Relaxed structures: P4/mmm K2PtCl4(001) on Pbca HfO2(001)

2 cells of K2PtCl4(001) on 2 of HfO2(001), with [1-10] along [010]; the film is strained by +2.2% and +1.1% in the plane and −1.0% along its normal. The learned potential PET-MAD placed the film on the substrate, for up to three pairs of terminations. DFT then relaxed up to 6 Å on each side of the interface, with the rest of the substrate held and the rest of the film rigid, and the same atoms of each slab alone.

The interface (40 Cl, 56 Hf, 20 K, 112 O and 10 Pt atoms), relaxed in r2SCAN+rVV10:
238
Lattice="0 9.9676 0 -10.074 0 0 0 0 53.76" pbc="T T F"
O -7.454 4.955 7.24
O -2.417 4.955 7.24
O -5.141 9.943 7.243
O -0.104 9.943 7.243
O -9.768 2.807 7.504
O -4.731 2.807 7.504
O -7.86 7.791 7.503
O -2.823 7.791 7.503
Hf -6.286 3.776 8.267
Hf -1.249 3.776 8.267
Hf -6.305 8.76 8.269
Hf -1.268 8.76 8.269
Hf -9.107 1.214 8.443
Hf -4.07 1.214 8.443
Hf -8.519 6.196 8.442
Hf -3.482 6.196 8.442
O -7.177 2.089 8.85
O -2.14 2.089 8.85
O -5.412 7.073 8.849
O -0.374 7.073 8.849
O -9.982 4.8 9.567
O -4.945 4.8 9.567
O -7.644 9.782 9.568
O -2.607 9.782 9.568
O -7.476 4.78 9.745
O -2.439 4.78 9.745
O -5.113 9.766 9.746
O -0.076 9.766 9.746
O -9.649 2.192 10.204
O -4.612 2.192 10.204
O -7.979 7.175 10.203
O -2.942 7.175 10.203
Hf -6.386 1.139 10.719
Hf -1.349 1.139 10.719
Hf -6.202 6.123 10.716
Hf -1.165 6.123 10.716
Hf -8.776 3.841 11.101
Hf -3.739 3.841 11.101
Hf -8.851 8.825 11.101
Hf -3.814 8.825 11.101
O -6.966 2.874 11.597
O -1.929 2.874 11.597
O -5.626 7.86 11.597
O -0.589 7.86 11.597
O -7.599 0.21 12.147
O -2.562 0.21 12.147
O -10.028 5.194 12.146
O -4.991 5.194 12.146
O -5.088 0.265 12.317
O -0.051 0.265 12.317
O -7.502 5.249 12.316
O -2.465 5.249 12.316
O -9.412 2.902 12.897
O -4.375 2.902 12.897
O -8.218 7.885 12.897
O -3.181 7.885 12.897
Hf -6.267 3.836 13.359
Hf -1.23 3.836 13.359
Hf -6.325 8.819 13.359
Hf -1.288 8.819 13.359
Hf -8.786 1.148 13.725
Hf -3.749 1.148 13.725
Hf -8.844 6.132 13.725
Hf -3.807 6.132 13.725
O -6.893 2.082 14.187
O -1.856 2.082 14.187
O -5.699 7.066 14.187
O -0.662 7.066 14.187
O -7.568 4.749 14.784
O -2.531 4.749 14.784
O -10.062 9.733 14.784
O -5.025 9.733 14.784
O -5.049 4.749 14.907
O -0.012 4.749 14.907
O -7.543 9.733 14.907
O -2.506 9.733 14.907
O -9.412 2.082 15.504
O -4.375 2.082 15.504
O -8.218 7.066 15.504
O -3.181 7.066 15.504
Hf -6.267 1.148 15.966
Hf -1.23 1.148 15.966
Hf -6.325 6.132 15.966
Hf -1.288 6.132 15.966
Hf -8.786 3.836 16.332
Hf -3.749 3.836 16.332
Hf -8.844 8.819 16.332
Hf -3.807 8.819 16.332
O -6.893 2.902 16.794
O -1.856 2.902 16.794
O -5.699 7.885 16.794
O -0.662 7.885 16.794
O -7.568 0.234 17.391
O -2.531 0.234 17.391
O -10.062 5.218 17.391
O -5.025 5.218 17.391
O -5.049 0.234 17.514
O -0.012 0.234 17.514
O -7.543 5.218 17.514
O -2.506 5.218 17.514
O -9.412 2.902 18.111
O -4.375 2.902 18.111
O -8.218 7.885 18.111
O -3.181 7.885 18.111
Hf -6.267 3.836 18.573
Hf -1.23 3.836 18.573
Hf -6.325 8.819 18.573
Hf -1.288 8.819 18.573
Hf -8.786 1.148 18.939
Hf -3.749 1.148 18.939
Hf -8.844 6.132 18.939
Hf -3.807 6.132 18.939
O -6.893 2.082 19.401
O -1.856 2.082 19.401
O -5.699 7.066 19.401
O -0.662 7.066 19.401
O -7.613 4.716 19.979
O -2.575 4.717 19.983
O -10.018 9.7 19.981
O -4.98 9.701 19.982
O -0.05 4.771 20.149
O -7.506 9.754 20.149
O -5.085 4.77 20.151
O -2.47 9.754 20.151
O -9.474 2.106 20.706
O -4.436 2.104 20.711
O -8.156 7.09 20.706
O -3.119 7.087 20.711
Hf -6.26 1.145 21.201
Hf -1.225 1.147 21.198
Hf -6.332 6.131 21.197
Hf -1.296 6.129 21.203
Hf -3.863 3.848 21.574
Hf -8.904 3.85 21.571
Hf -8.729 8.835 21.57
Hf -3.69 8.831 21.574
O -7.117 2.804 22.089
O -2.073 2.806 22.079
O -5.48 7.788 22.076
O -0.443 7.79 22.093
O -7.637 5.198 22.549
O -9.995 0.215 22.553
O -4.953 0.205 22.559
O -2.602 5.19 22.563
O -7.469 0.194 22.711
O -2.425 0.186 22.72
O -5.131 5.169 22.718
O -0.088 5.178 22.713
O -9.681 2.909 23.444
O -7.953 7.891 23.444
O -4.633 2.905 23.458
O -2.922 7.891 23.46
Hf -6.586 3.786 23.855
Hf -1.54 3.763 23.862
Hf -6.019 8.747 23.856
Hf -0.968 8.769 23.862
Hf -8.809 1.213 24.029
Hf -3.769 1.204 24.036
Hf -8.818 6.192 24.03
Hf -3.792 6.193 24.036
O -2.184 2.151 24.747
O -5.378 7.137 24.745
O -7.211 2.15 24.766
O -0.342 7.131 24.771
O -7.693 4.979 25.036
O -9.915 9.953 25.041
O -4.982 0.056 25.058
O -2.597 5.031 25.064
K -6.273 1.276 27.14
K -1.311 6.251 27.138
Cl -6.5 3.835 28.638
Cl -8.815 6.105 28.649
Cl -1.481 8.808 28.642
Cl -3.759 1.127 28.696
Cl -8.824 1.476 28.665
Cl -1.052 3.739 28.676
Pt -8.815 3.79 28.658
Cl -3.821 6.466 28.7
Cl -6.108 8.745 28.713
Pt -3.793 8.779 28.692
K -1.256 1.288 30.611
K -6.325 6.274 30.614
K -6.307 1.314 30.729
K -1.267 6.288 30.723
Cl -3.758 1.132 32.675
Cl -8.858 1.478 32.673
Pt -8.829 3.797 32.673
Cl -6.51 3.764 32.675
Cl -1.073 3.827 32.678
Cl -8.795 6.115 32.675
Cl -3.821 6.461 32.673
Cl -1.473 8.748 32.675
Cl -6.11 8.81 32.678
Pt -3.792 8.781 32.673
K -6.308 1.306 34.679
K -1.272 1.302 34.68
K -6.309 6.286 34.68
K -1.271 6.29 34.679
Cl -3.758 1.132 36.682
Cl -8.858 1.478 36.681
Pt -8.829 3.797 36.681
Cl -6.51 3.764 36.682
Cl -1.073 3.827 36.685
Cl -8.795 6.115 36.682
Cl -3.821 6.461 36.681
Cl -1.473 8.748 36.682
Cl -6.11 8.81 36.685
Pt -3.792 8.781 36.681
K -6.308 1.306 38.687
K -1.272 1.302 38.687
K -6.309 6.286 38.687
K -1.271 6.29 38.687
Cl -3.758 1.132 40.69
Cl -8.858 1.478 40.688
Pt -8.829 3.797 40.688
Cl -6.51 3.764 40.69
Cl -1.073 3.827 40.693
Cl -8.795 6.115 40.69
Cl -3.821 6.461 40.688
Cl -1.473 8.748 40.69
Cl -6.11 8.81 40.693
Pt -3.792 8.781 40.688
K -1.275 1.306 42.636
K -6.312 6.29 42.636
K -6.309 1.303 42.765
K -1.272 6.287 42.765
Cl -3.778 1.129 44.705
Cl -8.848 1.478 44.677
Pt -8.83 3.796 44.661
Cl -6.514 3.787 44.698
Cl -1.075 3.8 44.708
Cl -8.815 6.113 44.705
Cl -3.811 6.461 44.677
Cl -6.112 8.784 44.708
Pt -3.793 8.779 44.661
Cl -1.477 8.771 44.698
K -1.263 1.3 46.398
K -6.3 6.284 46.398

The strained slab of P4/mmm K2PtCl4(001) alone (40 Cl, 20 K and 10 Pt atoms), relaxed in r2SCAN+rVV10:
70
Lattice="0 9.9676 0 -10.074 0 0 0 0 33.6" pbc="T T F"
K -6.326 1.328 7.127
K -1.284 6.306 7.126
Cl -3.807 1.148 8.781
Cl -8.829 1.502 8.802
Pt -8.836 3.817 8.809
Cl -6.522 3.826 8.79
Cl -1.077 3.808 8.79
Cl -8.844 6.132 8.787
Cl -3.793 6.486 8.793
Cl -6.114 8.792 8.783
Pt -3.799 8.801 8.801
Cl -1.485 8.809 8.781
K -1.286 1.321 10.719
K -6.32 6.31 10.719
K -6.314 1.322 10.848
K -1.279 6.307 10.847
Cl -3.767 1.149 12.791
Cl -8.867 1.496 12.79
Pt -8.837 3.815 12.79
Cl -6.519 3.782 12.791
Cl -1.081 3.845 12.794
Cl -8.803 6.133 12.791
Cl -3.83 6.479 12.79
Cl -6.118 8.828 12.794
Pt -3.8 8.799 12.79
Cl -1.482 8.766 12.791
K -6.317 1.324 14.795
K -1.28 1.32 14.796
K -6.317 6.304 14.796
K -1.28 6.308 14.795
Cl -3.767 1.149 16.798
Cl -8.867 1.496 16.797
Pt -8.837 3.815 16.797
Cl -6.519 3.782 16.799
Cl -1.081 3.845 16.802
Cl -8.803 6.133 16.798
Cl -3.83 6.479 16.797
Cl -6.118 8.828 16.802
Pt -3.8 8.799 16.797
Cl -1.482 8.766 16.799
K -6.317 1.324 18.803
K -1.28 1.32 18.803
K -6.317 6.304 18.803
K -1.28 6.308 18.803
Cl -3.767 1.149 20.806
Cl -8.867 1.496 20.804
Pt -8.837 3.815 20.804
Cl -6.519 3.782 20.806
Cl -1.081 3.845 20.809
Cl -8.803 6.133 20.806
Cl -3.83 6.479 20.804
Cl -6.118 8.828 20.809
Pt -3.8 8.799 20.804
Cl -1.482 8.766 20.806
K -1.283 1.324 22.752
K -6.32 6.308 22.752
K -6.317 1.321 22.881
K -1.28 6.304 22.881
Cl -3.786 1.147 24.822
Cl -8.856 1.495 24.793
Pt -8.839 3.813 24.778
Cl -6.522 3.805 24.814
Cl -1.083 3.818 24.825
Cl -8.823 6.131 24.822
Cl -3.819 6.479 24.793
Cl -6.12 8.802 24.825
Pt -3.802 8.797 24.778
Cl -1.485 8.788 24.814
K -1.272 1.318 26.514
K -6.309 6.302 26.514
